Relaxed surfaces of ZrIr3 (Pm-3m)

Miller indices refer to the conventional cell with roughly a = 3.9 Å. A slab's termination, or an adsorbate's site, needn't be the most stable one. Unless it was free, the lattice is the bulk crystal's, which may come from another functional.

A (111) slab with O added as an adsorbate (12 Ir, 1 O and 4 Zr atoms), relaxed in RPBE with the first 8 atoms held:
17
Lattice="5.6502 0 0 2.8251 4.8933 0 0 0 21.9201" pbc="T T F"
Zr 0 0 6.273
Ir 4.248 2.453 6.331
Ir 7.053 2.453 6.331
Ir 5.65 4.881 6.331
Zr 5.65 3.262 8.538
Ir 1.395 0.805 8.563
Ir 4.255 0.805 8.563
Ir 2.825 3.283 8.563
Ir 4.232 4.081 10.834
Zr 2.815 1.637 10.859
Ir 5.637 1.622 10.883
Ir 7.064 4.094 10.883
Ir 1.453 2.423 13.04
Ir 2.942 0.038 13.142
Ir 4.264 2.326 13.142
Zr 2.877 4.864 13.221
O 4.386 3.992 14.371

A (111) slab with O added as an adsorbate (12 Ir, 1 O and 4 Zr atoms), relaxed in RPBE with the first 8 atoms held:
17
Lattice="5.6502 0 0 2.8251 4.8933 0 0 0 21.9201" pbc="T T F"
Zr 0 0 6.273
Ir 4.248 2.453 6.331
Ir 7.053 2.453 6.331
Ir 5.65 4.881 6.331
Zr 5.65 3.262 8.538
Ir 1.395 0.805 8.563
Ir 4.255 0.805 8.563
Ir 2.825 3.283 8.563
Zr 2.839 1.623 10.865
Ir 5.667 1.594 10.867
Ir 4.231 4.082 10.87
Ir 7.103 4.082 10.867
Ir 1.46 2.419 13.046
Ir 4.3 2.502 13.136
Ir 5.632 4.812 13.136
Zr 2.826 4.892 13.25
O 4.135 0.876 14.414

A (111) slab with OH added as an adsorbate (1 H, 12 Ir, 1 O and 4 Zr atoms), relaxed in RPBE with the first 8 atoms held:
18
Lattice="5.6502 0 0 2.8251 4.8933 0 0 0 21.9201" pbc="T T F"
Zr 0 0 6.273
Ir 4.248 2.453 6.331
Ir 7.053 2.453 6.331
Ir 5.65 4.881 6.331
Zr 5.65 3.262 8.538
Ir 1.395 0.805 8.563
Ir 4.255 0.805 8.563
Ir 2.825 3.283 8.563
Zr 2.825 1.632 10.84
Ir 5.65 1.598 10.869
Ir 4.213 4.092 10.865
Ir 7.087 4.092 10.865
Ir 2.825 0.012 13.036
Ir 1.424 2.448 13.037
Ir 4.226 2.448 13.037
Zr 5.65 0.011 13.557
O 5.65 0.087 15.503
H 5.65 0.478 16.383

A (111) slab with OH added as an adsorbate (1 H, 12 Ir, 1 O and 4 Zr atoms), relaxed in RPBE with the first 8 atoms held:
18
Lattice="5.6502 0 0 2.8251 4.8933 0 0 0 21.9201" pbc="T T F"
Zr 0 0 6.273
Ir 4.248 2.453 6.331
Ir 7.053 2.453 6.331
Ir 5.65 4.881 6.331
Zr 5.65 3.262 8.538
Ir 1.395 0.805 8.563
Ir 4.255 0.805 8.563
Ir 2.825 3.283 8.563
Zr 2.83 1.63 10.862
Ir 5.653 1.591 10.861
Ir 4.215 4.057 10.887
Ir 7.089 4.087 10.86
Ir 2.765 0.003 13.032
Ir 1.44 2.455 13.041
Ir 4.249 2.459 13.108
Zr 5.613 0.021 13.299
O 4.769 1.118 14.929
H 3.972 0.928 15.453

A (111) slab (12 Ir and 4 Zr atoms), relaxed in RPBE with the first 8 atoms held:
16
Lattice="5.6502 0 0 2.8251 4.8933 0 0 0 21.9201" pbc="T T F"
Zr 0 0 6.273
Ir 4.248 2.453 6.331
Ir 7.053 2.453 6.331
Ir 5.65 4.881 6.331
Zr 5.65 3.262 8.538
Ir 1.395 0.805 8.563
Ir 4.255 0.805 8.563
Ir 2.825 3.283 8.563
Zr 2.825 1.631 10.879
Ir 5.65 1.606 10.866
Ir 4.216 4.09 10.866
Ir 7.085 4.09 10.866
Ir 2.825 0.011 13.087
Ir 1.422 2.441 13.087
Ir 4.228 2.441 13.087
Zr 0 0 13.16
